Relaxed crystal structures

Ru2CuAl3 (Cmmm), relaxed in r2SCAN:
{"group": "Cmmm", "cell": {"a": 4.124, "b": 12.49, "c": 3.049}, "sites": [["Ru", "4i", 0, 0.3411, 0], ["Cu", "2a", 0, 0, 0], ["Al", "2c", 0.5, 0, 0.5], ["Al", "4j", 0, 0.1734, 0.5]]}

CuAu2Zn3 (P-3m1), relaxed in r2SCAN:
{"group": "P-3m1", "cell": {"a": 4.351, "c": 5.385}, "sites": [["Cu", "1a", 0, 0, 0], ["Au", "2d", "1/3", "2/3", 0.3158], ["Zn", "1b", 0, 0, 0.5], ["Zn", "2d", "1/3", "2/3", 0.8332]]}

CuAg2Zn3 (P-3m1), relaxed in r2SCAN:
{"group": "P-3m1", "cell": {"a": 4.34, "c": 5.354}, "sites": [["Cu", "1a", 0, 0, 0], ["Ag", "2d", "1/3", "2/3", 0.3388], ["Zn", "1b", 0, 0, 0.5], ["Zn", "2d", "1/3", "2/3", 0.8515]]}

CuZn3Ga2 (P4/mmm), relaxed in r2SCAN:
{"group": "P4/mmm", "cell": {"a": 2.741, "c": 11.633}, "sites": [["Cu", "1a", 0, 0, 0], ["Ga", "2h", 0.5, 0.5, 0.1552], ["Zn", "2g", 0, 0, 0.335], ["Zn", "1d", 0.5, 0.5, 0.5]]}

CuAg2Zn3 (P4/mmm), relaxed in r2SCAN:
{"group": "P4/mmm", "cell": {"a": 2.986, "c": 9.761}, "sites": [["Cu", "1a", 0, 0, 0], ["Zn", "2h", 0.5, 0.5, 0.1424], ["Ag", "2g", 0, 0, 0.3211], ["Zn", "1d", 0.5, 0.5, 0.5]]}

CuAg2Zn3 (P4/mmm), relaxed in PBEsol:
{"group": "P4/mmm", "cell": {"a": 2.939, "c": 9.873}, "sites": [["Cu", "1a", 0, 0, 0], ["Zn", "2h", 0.5, 0.5, 0.1437], ["Ag", "2g", 0, 0, 0.3216], ["Zn", "1d", 0.5, 0.5, 0.5]]}

CuAg2Au3 (P4/mmm), relaxed in r2SCAN:
{"group": "P4/mmm", "cell": {"a": 2.898, "c": 11.732}, "sites": [["Cu", "1a", 0, 0, 0], ["Au", "2h", 0.5, 0.5, 0.1463], ["Ag", "2g", 0, 0, 0.3237], ["Au", "1d", 0.5, 0.5, 0.5]]}

Pd2CuBe3 (P4/mmm), relaxed in r2SCAN:
{"group": "P4/mmm", "cell": {"a": 2.77, "c": 8.327}, "sites": [["Cu", "1a", 0, 0, 0], ["Be", "2h", 0.5, 0.5, 0.1524], ["Pd", "2g", 0, 0, 0.3275], ["Be", "1d", 0.5, 0.5, 0.5]]}

CuAu2Zn3 (P4/mmm), relaxed in r2SCAN:
{"group": "P4/mmm", "cell": {"a": 3.112, "c": 9.037}, "sites": [["Cu", "1a", 0, 0, 0], ["Zn", "2h", 0.5, 0.5, 0.1466], ["Au", "2g", 0, 0, 0.3222], ["Zn", "1d", 0.5, 0.5, 0.5]]}

CuAg2Zn3 (P-62m), relaxed in r2SCAN:
{"group": "P-62m", "cell": {"a": 7.365, "c": 5.591}, "sites": [["Cu", "3f", 0.3037, 0, 0], ["Zn", "3g", 0.3025, 0, 0.5], ["Ag", "6i", 0.6382, 0, 0.249], ["Zn", "2e", 0, 0, 0.2344], ["Zn", "2c", "1/3", "2/3", 0], ["Zn", "2d", "1/3", "2/3", 0.5]]}

CuAg2Zn3 (P4/mmm), relaxed in r2SCAN:
{"group": "P4/mmm", "cell": {"a": 2.944, "c": 20.113}, "sites": [["Zn", "1c", 0.5, 0.5, 0], ["Cu", "2g", 0, 0, 0.0714], ["Zn", "2h", 0.5, 0.5, 0.1429], ["Ag", "2g", 0, 0, 0.2323], ["Zn", "2h", 0.5, 0.5, 0.3215], ["Ag", "2g", 0, 0, 0.411], ["Zn", "1d", 0.5, 0.5, 0.5]]}
